Relaxed point defects in W7Mo (Im-3m)

Each is one defect in a periodic cell, named by the atoms that it adds and removes. Nearby atoms may have rearranged, and its site needn't be the most stable one. Unless it was free, the lattice is the bulk crystal's, which may come from another functional.

One interstitial Ar atom (ArMo8W56), relaxed in r2SCAN with the lattice free:
65
Lattice="-6.3787 -6.3636 6.3774 6.3786 -6.374 -6.3879 6.3786 -6.3635 6.3774" pbc="T T T"
W 4.794 -4.794 -4.795
W 6.38 -9.553 -3.19
W 3.22 -6.368 -3.223
Mo 3.192 -3.202 -3.194
W 1.955 -8.15 -1.631
W 4.841 -7.966 -1.602
W 7.92 -7.966 -1.602
W 4.794 -4.793 -1.603
W 1.629 -4.746 -1.603
W 0.002 -9.61 0.017
W 3.234 -9.599 0.015
W 6.38 -9.555 -0.016
W 9.527 -9.599 0.015
W 3.211 -6.365 0.016
W 3.192 -3.196 -0.016
Mo 0.002 -6.186 0.375
W 4.761 -11.132 1.546
W 8 -11.132 1.546
W 1.589 -11.158 1.582
W 1.621 -7.994 1.61
W 4.795 -7.965 1.591
W 7.966 -7.965 1.591
W -1.623 -4.754 1.635
W 1.627 -4.754 1.635
W 4.791 -4.792 1.586
W -1.583 -1.595 1.586
W 1.587 -1.595 1.586
W 6.381 -12.614 2.842
W 0.002 -12.734 3.175
W 3.163 -12.732 3.154
W 0.002 -9.563 3.188
Mo 3.19 -9.566 3.184
W 6.38 -9.542 3.181
W -3.193 -6.392 3.194
W 0.002 -6.389 3.241
W 3.197 -6.391 3.194
W 6.38 -6.382 3.188
Mo -3.146 -3.229 3.156
Mo 3.15 -3.229 3.156
W 4.427 -14.514 4.747
Ar 6.38 -13.529 4.833
W 1.589 -11.157 4.774
W 4.753 -11.11 4.774
W -1.596 -7.984 4.777
W 1.6 -7.984 4.777
W 4.793 -7.971 4.776
W 7.968 -7.971 4.776
W -1.584 -4.801 4.782
W 1.587 -4.801 4.782
W 4.789 -4.816 4.779
Mo 0.002 -6.386 6.32
Mo 0.002 -12.732 6.373
W 3.171 -12.729 6.393
W 0.002 -9.563 6.363
W 3.19 -9.56 6.362
W 6.38 -9.53 6.37
W -3.193 -6.386 6.366
W 3.197 -6.386 6.366
Mo 6.38 -6.376 6.366
W -1.614 -7.987 7.941
W 1.618 -7.986 7.941
W 4.762 -14.358 7.988
W 1.592 -11.155 7.964
W 0.002 -9.602 9.529
W 1.593 -11.179 11.157
